Relaxed structures: amorphous SiO2/HfO2 with an oxide layer of 50% Po and 50% Y

Each slab has the added oxide between SiO2 below and HfO2 above. Learned potentials melted, quenched and relaxed it. DFT then relaxed only its middle, for up to 12 steps.

A slab (Hf24O110Po4Si24Y4), relaxed in r2SCAN:
166
Lattice="10.5 0 0 0 10.5 0 0 0 29" pbc="T T F"
O 4.412 6.795 5.037
O 7.144 5.593 5.138
O 6.762 8.245 5.176
O 9.366 8.758 5.185
O 7.743 0.365 5.37
O 1.712 7.989 5.367
O 9.973 4.476 5.619
O 1.966 5.513 5.573
Si 6.051 6.814 5.552
Si 2.872 6.86 5.757
Si 7.913 9.271 5.765
O 7.751 3.126 5.915
Si 8.308 4.665 5.941
O 5.55 1.588 6.046
Si 0.274 8.526 6.005
Si 7.18 1.645 6.246
Si 0.908 4.649 6.478
O 0.64 10.018 6.496
O 3.124 0.401 6.597
O 1.903 3.441 7.001
Si 4.538 0.977 7.164
O 5.881 6.712 7.163
O 10.245 7.582 7.204
O 8.402 5.485 7.339
O 3.268 7.054 7.335
O 7.734 9.245 7.414
Si 1.796 0.036 7.467
O 4.245 4.676 7.539
O 7.498 1.3 7.824
O 0.429 5.288 7.911
Si 4.544 6.226 7.921
Si 3.195 3.532 8.013
Si 9.655 6.299 7.989
O 5.365 10.351 8.014
O 4.045 2.17 8.122
O 1.057 1.199 8.361
Si 6.973 10.341 8.373
O 2.264 9.379 8.512
O 2.387 3.319 9.466
O 4.732 6.313 9.521
O 9.332 6.828 9.473
Si 1.415 2.019 9.727
O 7.299 10.088 9.914
Si 1.912 9.625 10.098
O 0.413 8.984 10.215
O 0.063 2.524 10.442
O 5.706 4.032 10.543
O 1.963 0.707 10.576
Si 9.962 7.715 10.675
Si 4.952 5.416 10.857
O 5.96 1.557 10.974
O 8.097 3.112 11.1
O 2.86 8.922 11.184
Si 6.538 0.096 11.27
Si 6.52 2.993 11.501
O 3.497 5.128 11.526
O 0.447 6.772 11.544
O 8.858 8.389 11.617
O 5.344 9.601 11.599
Si 9.605 2.99 11.671
O 5.914 6.153 11.954
O 10.077 4.412 12.237
Si 3.987 9.187 12.335
Po 9.582 10.285 12.315
O 7.597 0.163 12.508
Si 0.218 5.768 12.779
O 9.657 1.908 12.87
Si 3.044 4.711 13.039
O 4.188 7.72 12.961
O 6.293 3.109 13.099
O 2.994 3.19 13.437
O 1.678 5.514 13.445
Si 5.257 6.576 13.368
O 3.524 10.084 13.605
O 9.796 6.435 13.934
O 4.241 5.405 13.969
O 9.842 9.698 14.163
O 6.103 6.824 14.681
Po 1.968 8.818 14.665
Po 7.542 2.165 14.782
O 5.928 0.978 14.934
Y 4.374 2.785 15.063
O 3.606 8.05 15.635
O 6.44 3.502 15.845
O 1.519 10.396 15.834
Po 10.061 6.032 15.944
O 8.722 4.495 16.147
Hf 4.78 6.377 16.249
O 0.951 7.865 16.201
Y 4.943 9.881 16.174
O 3.745 4.493 16.358
Y 9.755 9.633 16.355
O 8.302 1.011 16.503
O 8.81 7.496 16.538
O 3.635 1.34 16.558
O 5.893 7.985 17.013
Hf 7.409 4.17 17.666
Hf 2.259 0.729 17.807
Y 2.277 4.438 17.939
O 5.984 5.692 17.894
O 3.486 6.452 17.977
O 3.377 9.466 17.968
O 1.167 2.452 18.061
O 5.893 10.26 18.087
O 6.155 2.562 18.206
O 0.841 6.174 18.164
O 8.423 9.511 18.196
O 0.706 9.638 18.178
Hf 7.47 7.605 18.286
Hf 7.509 0.974 18.455
Hf 2.132 7.905 18.474
O 8.692 2.913 18.602
O 8.465 5.737 18.604
O 3.637 1.065 19.412
O 3.66 4.258 19.543
Hf 4.714 9.744 19.629
Hf 10.336 2.425 19.676
Hf 4.802 6.088 19.661
Hf 10.079 6.161 19.743
Hf 4.945 2.668 19.776
Hf 9.935 9.585 19.765
O 8.93 0.826 19.906
O 6.161 7.763 19.934
O 8.901 7.819 19.906
O 3.596 7.918 19.954
O 0.58 4.318 20.115
O 0.912 7.839 20.146
O 0.934 0.769 20.19
O 6.116 4.408 20.228
O 6.142 0.87 20.253
O 4.977 2.592 21.839
O 10.231 2.591 21.814
O 4.976 6.092 21.837
O 10.23 6.09 21.814
O 4.976 9.591 21.838
O 10.23 9.59 21.814
O 2.259 2.584 22.024
O 7.504 2.594 22.022
O 2.258 6.086 22.021
O 7.503 6.091 22.023
O 2.259 9.587 22.024
O 7.502 9.592 22.025
Hf 1.145 0.836 22.302
Hf 6.389 0.842 22.319
Hf 1.145 4.335 22.3
Hf 6.389 4.341 22.32
Hf 1.144 7.837 22.3
Hf 6.389 7.84 22.32
Hf 3.724 2.585 23.422
Hf 8.981 2.591 23.402
Hf 3.723 6.086 23.419
Hf 8.981 6.089 23.402
Hf 3.725 9.585 23.421
Hf 8.98 9.59 23.402
O 2.576 0.835 23.842
O 5.019 0.839 23.794
O 7.833 0.843 23.837
O 10.272 0.84 23.77
O 2.577 4.336 23.837
O 5.02 4.339 23.796
O 7.835 4.342 23.838
O 10.275 4.337 23.77
O 2.576 7.835 23.838
O 5.02 7.837 23.795
O 7.834 7.84 23.836
O 10.274 7.841 23.769

A slab (Hf24O110Po4Si24Y4), relaxed in r2SCAN:
166
Lattice="10.5 0 0 0 10.5 0 0 0 29" pbc="T T F"
O 4.008 6.889 5.024
O 1.86 5.415 5.15
O 0.987 2.714 5.162
O 1.375 8.033 5.207
O 0.278 0.039 5.354
O 5.607 4.732 5.394
O 6.736 7.254 5.408
Si 2.464 6.873 5.62
O 9.162 8.438 5.562
O 5.872 1.86 5.745
Si 5.41 6.345 5.718
Si 0.933 4.253 5.783
O 9.908 4.815 5.889
Si 0.179 8.973 5.861
Si 1.073 1.298 6.013
O 6.916 9.828 6.007
O 2.594 0.757 6.234
Si 6.163 3.413 6.211
O 7.766 3.491 6.23
Si 7.649 8.38 6.199
Si 6.219 0.589 6.742
Si 8.824 4.387 7.029
O 2.664 7.051 7.24
O 1.383 4.031 7.313
O 5.21 6.527 7.316
O 4.829 0.07 7.438
O 0.527 1.597 7.543
O 0.377 8.959 7.459
Si 3.307 0.58 7.689
O 5.564 3.476 7.712
O 8.032 5.595 7.709
O 7.77 8.082 7.81
O 7.292 1.156 7.854
Si 3.836 6.4 8.167
O 3.392 2.081 8.312
Si 0.557 3.048 8.291
O 9.531 3.603 8.27
O 3.46 4.846 8.29
Si 4.21 3.451 8.575
O 2.446 10.055 8.652
Si 7.97 6.808 8.773
Si 1.011 9.304 8.91
Si 7.404 1.175 9.477
O 4.158 7.033 9.62
O 9.322 6.776 9.685
O 1.258 7.856 9.674
O 1.025 3.058 9.797
O 6.758 6.534 9.823
O 0.069 10.144 9.847
O 5.934 1.693 9.93
O 8.579 2.024 10.19
O 4.272 3.567 10.218
O 7.477 10.203 10.186
Si 0.2 6.986 10.53
Po 5.119 10.405 10.631
Si 5.437 6.972 10.675
O 0.923 5.54 10.826
O 3.514 1.153 11.204
Si 0.951 3.923 11.166
Y 9.445 0.398 11.424
Po 8.135 4.174 11.39
O 5.495 8.36 11.445
Si 3.715 2.728 11.519
O 2.249 3.371 11.914
O 5.059 5.953 11.918
O 10.066 3.621 11.986
O 10.39 7.725 11.951
O 5.799 0.364 12.404
O 7.833 5.726 12.575
O 7.34 2.901 12.678
Po 3.146 6.869 12.669
O 4.679 2.959 12.796
O 0.495 0.462 13.088
O 8.312 0.3 13.393
O 2.641 5.243 13.565
Si 0.032 7.587 13.601
Si 6.732 0.19 13.691
Si 6.019 2.938 13.705
O 1.628 7.951 13.923
Y 6.28 6.255 13.982
O 10.159 6.139 14.112
O 4.181 7.369 14.301
O 6.459 9.179 14.275
O 9.656 8.695 14.398
O 6.244 1.526 14.538
O 6.054 4.26 14.608
Po 10.164 0.119 14.8
Y 1.17 5.021 15.085
Hf 2.746 8.397 15.781
Si 6.061 8.889 15.836
O 1.416 9.938 15.908
O 4.514 9.31 16.018
O 6.399 7.282 16.139
O 1.031 3.24 16.172
O 1.868 6.628 16.409
O 7.114 9.832 16.627
O 2.734 8.483 17.882
O 10.298 1.556 18.072
Hf 0.954 3.305 18.085
O 7.633 4.953 18.06
O 5.124 5.085 18.127
O 10.374 5.209 18.054
O 5.16 1.628 18.182
O 7.644 1.767 18.166
Hf 6.409 6.671 18.178
O 0.063 8.444 18.194
Y 1.298 10.388 18.242
Hf 6.475 0.045 18.349
Hf 1.319 6.761 18.398
O 5.582 8.579 18.36
O 2.371 1.985 18.639
Hf 6.465 3.357 18.592
O 2.31 4.784 18.668
O 8.015 7.069 19.352
O 8.033 10.165 19.539
Hf 9.094 1.591 19.64
Hf 9.077 5.124 19.59
Hf 3.97 8.59 19.617
Hf 3.897 1.45 19.731
Hf 3.902 5.218 19.731
Hf 9.325 8.594 19.725
O 2.819 10.227 19.814
O 2.749 6.944 19.876
O 10.38 3.362 20.041
O 4.966 3.36 20.134
O 7.822 3.399 20.052
O 5.289 6.765 20.101
O 10.462 6.767 20.174
O 5.294 10.379 20.157
O 10.467 10.377 20.164
O 4.048 1.585 21.815
O 9.298 1.588 21.804
O 4.048 5.084 21.815
O 9.302 5.09 21.801
O 4.044 8.592 21.816
O 9.298 8.599 21.801
O 1.33 1.589 22.006
O 6.576 1.586 22.009
O 1.33 5.086 22.003
O 6.576 5.089 22.001
O 1.327 8.591 22.008
O 6.574 8.589 22.002
Hf 0.215 3.337 22.286
Hf 5.463 3.337 22.295
Hf 0.217 6.838 22.284
Hf 5.462 6.838 22.296
Hf 0.213 10.341 22.288
Hf 5.459 10.338 22.298
Hf 2.799 1.586 23.401
Hf 8.053 1.587 23.391
Hf 2.799 5.084 23.399
Hf 8.052 5.089 23.386
Hf 2.798 8.588 23.402
Hf 8.051 8.589 23.387
O 1.651 3.338 23.822
O 4.096 3.333 23.771
O 6.907 3.341 23.817
O 9.346 3.339 23.757
O 1.654 6.835 23.817
O 4.097 6.836 23.771
O 6.908 6.84 23.815
O 9.349 6.841 23.754
O 1.652 10.339 23.822
O 4.095 10.337 23.776
O 6.906 10.336 23.82
O 9.347 10.341 23.764

A slab (Hf24O110Po4Si24Y4), relaxed in r2SCAN:
166
Lattice="10.5 0 0 0 10.5 0 0 0 30" pbc="T T F"
O 7.545 0.778 5.489
O 10.329 0.141 5.605
O 1.851 8.677 5.717
O 4.796 1.503 5.832
O 2.401 5.958 5.934
O 2.276 0.732 5.983
O 6.737 3.185 6.001
Si 8.825 0.057 6.217
Si 6.364 1.635 6.246
O 4.416 7.71 6.218
O 8.548 8.969 6.212
Si 1.202 10.078 6.31
O 6.147 5.694 6.412
Si 2.773 7.508 6.37
O 2.776 3.269 6.493
Si 3.366 1.736 6.599
O 0.393 4.509 6.949
Si 2.027 4.667 6.902
Si 6.69 4.343 7.113
O 9.346 6.672 7.153
Si 5.548 6.995 7.174
Si 8.456 7.984 7.478
O 8.913 0.657 7.749
O 8.212 4.478 7.656
O 6.854 7.806 7.686
O 6.475 1.238 7.828
Si 9.656 5.201 7.764
O 0.888 9.844 7.9
O 2.497 7.604 7.969
O 3.584 1.217 8.115
O 5.593 3.934 8.255
O 2.55 5.073 8.39
O 4.798 6.534 8.534
Si 7.773 1.135 8.811
O 9.142 8.653 8.782
Si 3.217 6.475 8.88
Si 0.05 9.358 9.203
O 10.115 5.268 9.312
O 8.222 2.567 9.493
Si 3.984 1.102 9.695
Si 5.308 3.693 9.819
O 5.263 2.08 10.016
O 7.419 0.254 10.114
O 0.968 8.342 10.083
O 10.245 0.035 10.273
O 2.841 6.672 10.426
O 4.351 10.174 10.379
O 2.741 1.781 10.479
O 3.91 4.169 10.486
O 6.582 4.417 10.547
Si 7.848 3.429 10.834
Si 10.48 4.832 10.795
O 1.19 3.778 10.872
Si 2.695 3.249 11.139
Si 1.518 7.297 11.165
O 9.136 4.182 11.44
O 0.414 6.168 11.542
Si 7.378 0.83 11.651
O 7.195 2.413 11.904
Si 4.848 9.647 11.888
Si 10.043 10.176 11.889
O 5.409 8.162 11.973
O 9.543 8.67 12.103
O 8.765 0.579 12.396
O 6.236 10.475 12.368
O 2.072 7.767 12.607
O 0.774 0.316 12.705
O 2.969 3.209 12.729
Y 7.536 8.314 12.941
O 3.827 10.19 13.014
Po 5.041 5.735 13.465
O 6.848 6.422 13.772
O 1.995 5.348 13.856
Po 1.456 3.299 14.136
Si 2.218 6.928 14.056
Po 2.159 10.129 14.206
O 3.83 7.163 14.45
O 2.362 1.568 14.772
O 7.852 9.278 14.75
O 4.975 4.455 14.945
O 1.231 7.75 14.994
Po 7.583 0.821 15.645
O 1.897 3.7 16.079
O 2.676 9.626 16.276
O 9.321 0.344 16.59
O 6.262 10.103 16.665
Y 8.038 8.425 16.821
Y 4.222 3.763 16.872
Y 4.58 8.421 16.853
O 6.313 7.128 17.009
Hf 1.294 8.131 17.042
O 2.88 6.953 17.099
O 9.938 7.458 17.051
O 7.078 2.017 17.213
Si 1.195 3.618 17.665
O 4.344 1.827 17.789
O 10.444 4.56 17.812
O 1.097 2.013 18.096
O 2.51 4.274 18.317
O 1.093 9.782 18.533
O 4.865 4.883 18.614
Hf 9.82 0.709 18.695
Hf 6.144 0.908 18.669
O 7.913 4.971 18.68
O 4.484 10.015 18.683
O 8.008 10.133 18.695
O 8.096 7.477 18.848
Hf 2.84 0.883 18.897
O 1.128 7.048 18.93
O 4.592 7.445 18.886
Hf 9.693 6.149 18.977
Hf 6.383 6.332 19.012
Hf 2.988 6.205 19.141
O 9.07 2.256 19.481
O 6.267 2.531 19.874
O 3.297 2.214 20.187
Hf 8.042 3.753 20.269
Hf 4.576 3.684 20.376
Hf 1.075 8.723 20.391
Hf 4.591 8.864 20.399
Hf 8.075 8.894 20.363
O 9.814 7.743 20.525
O 2.848 7.724 20.603
O 6.357 7.754 20.571
O 9.915 10.304 20.584
O 9.619 5.042 20.663
O 2.753 10.235 20.655
O 6.277 10.322 20.653
O 6.326 5.019 20.775
O 3.144 5.09 20.775
O 1.093 3.896 22.424
O 4.594 3.896 22.421
O 8.096 3.898 22.419
O 1.086 9.148 22.416
O 4.595 9.146 22.416
O 8.105 9.148 22.416
O 1.093 1.175 22.611
O 4.594 1.171 22.612
O 8.096 1.175 22.608
O 1.091 6.422 22.613
O 4.593 6.421 22.613
O 8.094 6.424 22.608
Hf 2.841 0.06 22.9
Hf 6.347 0.059 22.898
Hf 9.844 0.056 22.902
Hf 2.841 5.307 22.906
Hf 6.344 5.308 22.903
Hf 9.842 5.305 22.904
Hf 1.093 2.641 24.006
Hf 4.595 2.643 24.003
Hf 8.096 2.641 24.002
Hf 1.091 7.895 24.001
Hf 4.594 7.894 24
Hf 8.095 7.894 23.999
O 2.843 1.495 24.427
O 6.345 1.494 24.426
O 9.844 1.49 24.429
O 2.844 3.936 24.379
O 6.346 3.936 24.374
O 9.84 3.933 24.378
O 2.842 6.747 24.428
O 6.344 6.746 24.427
O 9.841 6.742 24.429
O 2.84 9.187 24.368
O 6.346 9.186 24.368
O 9.844 9.185 24.379

A slab (Hf24O110Po4Si24Y4), relaxed in r2SCAN:
166
Lattice="10.5 0 0 0 10.5 0 0 0 29" pbc="T T F"
O 3.939 5.173 5.079
O 6.318 6.711 5.056
O 8.316 8.392 5.235
O 1.421 1.264 5.31
O 9.181 1.003 5.376
O 1.202 4.577 5.374
O 3.978 0.631 5.511
O 5.67 9.144 5.543
O 0.269 9.429 5.511
O 8.992 4.563 5.573
O 10.44 6.802 5.582
O 6.534 1.057 5.735
Si 5.37 5.598 5.748
Si 6.825 8.054 5.817
Si 0.126 0.5 5.894
O 6.305 4.277 5.904
Si 9.786 8.22 5.941
Si 2.709 4.539 5.967
Si 10.389 5.257 6.055
Si 5.329 0.082 6.185
Si 2.78 1.459 6.179
O 3.137 3.019 6.264
Si 7.97 1.132 6.458
Si 7.769 4.099 6.563
O 8.038 2.604 7.093
O 4.993 6.322 7.148
O 2.613 5.385 7.351
O 7.034 8.044 7.446
O 0.086 0.824 7.506
O 9.595 8.329 7.556
O 8.042 10.459 7.569
O 2.591 0.856 7.68
O 10.423 5.112 7.69
O 5.168 0.045 7.808
O 7.86 4.992 7.912
Si 8.206 8.943 8.135
Si 3.793 6.082 8.192
Si 1.27 0.757 8.607
Si 9.235 4.966 8.782
O 3.514 7.535 8.927
O 1.4 9.722 9.083
Si 4.878 0.754 9.272
O 4.037 2.101 9.29
O 4.177 5.071 9.393
O 9.58 3.537 9.516
O 8.196 9.009 9.735
O 1.009 1.763 9.803
O 0.426 7.417 10.025
O 4.217 9.973 10.023
O 8.971 5.887 10.062
O 6.173 1.183 10.269
Si 3.809 8.453 10.269
Si 1.074 8.851 10.37
Si 10.445 2.746 10.643
Y 3.092 3.416 10.682
Po 5.549 5.831 11.069
Si 9.953 6.655 11.086
O 4.931 7.76 11.204
O 2.443 8.566 11.177
Si 8.889 9.123 11.2
O 10.43 9.657 11.178
O 1.043 3.567 11.44
O 9.362 1.884 11.519
Si 5.897 2.044 11.628
O 6.565 3.608 11.646
O 8.908 7.648 11.839
O 4.032 5.017 12.011
O 4.369 2.159 12.071
O 0.346 6.012 12.223
O 8.155 10.089 12.203
Si 8.504 1.1 12.635
O 6.913 1.547 12.833
O 6.55 5.801 12.997
Si 6.88 4.232 13.175
O 8.405 3.959 13.67
O 0.864 0.501 14
Hf 0.923 6.365 14.055
O 8.963 1.247 14.153
O 5.937 3.567 14.333
Po 3.53 3.457 14.423
O 2.126 4.971 14.48
O 1.443 8.2 14.512
Po 2.394 9.997 14.684
Si 9.296 4.264 15.035
O 9.803 5.789 14.99
O 0.007 3.206 15.212
Y 7.069 1.803 15.303
O 5.791 0.151 15.41
O 3.079 1.804 15.484
O 4.803 7.59 15.539
Hf 10.453 1.306 15.711
Po 5.851 5.944 15.93
O 4.074 4.388 16.162
O 8.282 3.973 16.285
Hf 5.983 9.051 16.448
O 8.658 0.864 16.501
O 7.28 7.333 16.482
O 1.595 10.45 16.493
Y 3.434 0.76 17.832
O 10.328 2.115 17.916
O 5.105 2.318 17.95
O 5.212 5.809 17.888
O 4.716 9.417 17.905
O 7.299 9.539 17.917
O 10.281 5.755 18.004
Hf 3.914 4.068 18.228
Y 8.758 7.498 18.212
O 9.947 9.403 18.204
Hf 9.103 4.056 18.264
O 2.484 2.664 18.417
Hf 8.7 0.537 18.531
O 7.835 2.524 18.756
O 7.764 5.335 18.89
O 1.888 7.742 19.135
O 2.627 5.068 19.29
O 1.977 0.365 19.423
Hf 0.951 2.146 19.615
Hf 0.985 6.042 19.607
Hf 5.932 9.329 19.634
Hf 6.1 2.129 19.705
Hf 6.078 6.088 19.742
O 7.232 7.725 19.718
Hf 0.807 9.242 19.66
O 7.252 0.424 19.97
O 10.297 3.965 20.009
O 5.125 4.063 20.013
O 4.736 0.606 20.09
O 10.023 0.667 20.159
O 4.792 7.619 20.192
O 10.03 7.557 20.187
O 0.747 2.327 21.789
O 5.998 2.328 21.791
O 0.748 5.836 21.786
O 5.998 5.833 21.79
O 0.749 9.334 21.788
O 5.998 9.334 21.79
O 3.47 2.337 21.984
O 8.72 2.338 21.984
O 3.471 5.836 21.985
O 8.719 5.837 21.983
O 3.47 9.336 21.983
O 8.722 9.335 21.984
Hf 4.586 0.586 22.273
Hf 9.836 0.587 22.271
Hf 4.585 4.087 22.277
Hf 9.833 4.088 22.273
Hf 4.585 7.588 22.274
Hf 9.836 7.586 22.271
Hf 2 2.334 23.373
Hf 7.25 2.334 23.375
Hf 1.999 5.835 23.372
Hf 7.25 5.836 23.375
Hf 2 9.335 23.373
Hf 7.252 9.335 23.374
O 0.706 0.586 23.745
O 5.957 0.587 23.746
O 0.707 4.088 23.742
O 5.957 4.085 23.748
O 0.706 7.588 23.745
O 5.957 7.59 23.746
O 3.147 0.586 23.797
O 8.398 0.585 23.797
O 3.147 4.085 23.8
O 8.398 4.087 23.8
O 3.147 7.585 23.798
O 8.399 7.584 23.799

A slab (Hf24O110Po4Si24Y4), relaxed in r2SCAN:
166
Lattice="10.5 0 0 0 10.5 0 0 0 30" pbc="T T F"
O 1.486 5.811 5.36
O 2.027 2.975 5.616
O 1.448 0.438 5.654
O 0.643 8.482 5.717
O 9.312 0.175 6.035
O 3.98 1.221 6.032
O 10.128 4.132 6.113
Si 1.259 4.335 6.074
O 6.756 0.891 6.197
Si 1.515 7.2 6.27
O 5.111 9.277 6.278
Si 0.287 9.986 6.276
Si 2.407 1.551 6.35
O 3.102 7.544 6.483
Si 5.26 0.381 6.603
Si 8.188 0.898 7.009
Si 4.492 8.036 7.161
O 8.543 2.497 7.336
O 7.865 5.227 7.29
Si 9.067 4.085 7.369
O 5.612 6.841 7.357
O 1.867 4.511 7.577
O 0.76 6.857 7.676
O 0.387 9.993 7.899
O 2.063 1.444 7.98
O 5.217 0.581 8.203
Si 6.961 6.324 8.155
O 8.077 10.421 8.354
Si 0.943 5.465 8.497
O 10.018 4.666 8.62
O 7.754 7.709 8.588
O 4.125 8.691 8.618
Si 0.948 0.635 8.901
Si 7.741 9.17 9.32
Si 4.861 9.972 9.311
O 10.352 1.758 9.396
O 6.58 5.392 9.431
O 6.26 9.394 9.915
O 1.436 5.813 9.971
O 1.421 10.347 10.227
O 8.327 3.443 10.353
O 4.081 0.086 10.539
O 8.802 9.291 10.541
Si 6.983 4.369 10.635
Si 9.641 2.495 10.68
O 5.66 3.447 10.913
Si 0.88 6.44 11.364
O 0.326 3.257 11.508
O 9.771 6.317 11.513
O 1.463 7.945 11.455
O 9.004 1.306 11.594
Si 1.399 9.552 11.649
O 2.995 3.551 11.747
O 7.314 5.389 11.864
Si 9.037 10.203 11.868
Si 4.558 3.195 12.123
Si 4.114 0.139 12.157
O 0.019 9.869 12.438
Si 1.549 3.845 12.452
O 1.504 5.489 12.51
O 4.438 1.649 12.561
Si 8.654 5.903 12.643
O 2.641 10.073 12.551
O 5.286 9.748 12.815
O 7.944 9.877 12.978
O 5.112 4.072 13.331
O 9.134 4.584 13.497
O 8.383 7.134 13.597
Po 4.675 6.094 13.697
Si 6.557 10.048 13.801
O 1.33 3.34 13.982
O 6.572 1.093 14.331
O 3.804 7.818 14.711
Po 9.368 3.106 14.795
O 3.29 5.216 14.807
O 6.148 6.051 15.033
O 6.54 8.974 15
Hf 8.194 7.696 15.516
Hf 1.984 4.29 15.848
O 10.126 7.343 15.919
O 7.789 3.311 16.039
O 4.221 0.68 16.111
O 10.415 4.219 16.05
O 1.527 0.577 16.179
Po 6.142 1.565 16.324
O 5.219 3.308 16.28
Po 4.448 8.229 16.516
O 8.662 9.411 16.607
Y 0.457 9.256 16.719
Si 2.835 1.155 16.859
Hf 6.208 4.976 16.882
O 7.822 6.27 16.886
O 2.62 2.804 17.069
O 4.592 6.218 17.212
O 2.598 8.585 17.196
O 1.801 5.59 17.326
Y 9.935 5.93 17.656
O 3.146 0.884 18.48
O 6.434 1.287 18.74
O 6.81 4.224 18.683
Y 8.336 9.602 18.786
O 0.45 9.857 18.817
Hf 3.117 6.091 18.901
O 9.44 7.683 18.873
O 9.135 1.102 18.995
O 9.545 4.109 18.952
O 4.287 4.335 19.007
O 4.338 7.859 19.073
Hf 2.908 2.835 19.333
Hf 8.05 2.717 19.392
Y 2.674 9.37 19.454
O 1.709 7.321 19.641
O 1.906 4.607 19.78
O 6.605 9.498 20.18
O 1.264 2.259 20.288
Hf 0.067 0.636 20.508
Hf 5.664 4.552 20.523
O 6.684 6.239 20.516
Hf 5.614 0.835 20.587
Hf 0.143 4.191 20.608
Hf 0.051 7.953 20.553
Hf 5.539 7.84 20.654
O 4.095 2.336 20.859
O 6.676 2.682 20.894
O 9.872 6.04 21.041
O 4.138 6.056 20.989
O 9.223 9.57 21.005
O 4.241 9.737 21.04
O 9.331 2.599 21.077
O 1.332 9.636 21.104
O 0.047 0.835 22.684
O 5.301 0.826 22.696
O 0.049 4.333 22.688
O 5.304 4.328 22.694
O 0.052 7.83 22.688
O 5.305 7.821 22.699
O 2.774 0.821 22.88
O 8.02 0.836 22.888
O 2.774 4.32 22.882
O 8.022 4.338 22.893
O 2.778 7.819 22.887
O 8.023 7.832 22.891
Hf 3.89 2.572 23.173
Hf 9.136 2.585 23.172
Hf 3.892 6.069 23.177
Hf 9.138 6.084 23.177
Hf 3.89 9.572 23.178
Hf 9.135 9.585 23.171
Hf 1.3 0.823 24.268
Hf 6.552 0.831 24.281
Hf 1.302 4.321 24.271
Hf 6.551 4.331 24.283
Hf 1.303 7.821 24.272
Hf 6.553 7.828 24.286
O 0.008 2.581 24.644
O 0.006 6.079 24.65
O 0.005 9.584 24.642
O 2.45 2.57 24.695
O 5.257 2.58 24.65
O 7.7 2.582 24.703
O 2.447 6.068 24.696
O 5.255 6.072 24.659
O 7.7 6.084 24.709
O 2.445 9.571 24.695
O 5.254 9.578 24.657
O 7.697 9.582 24.701
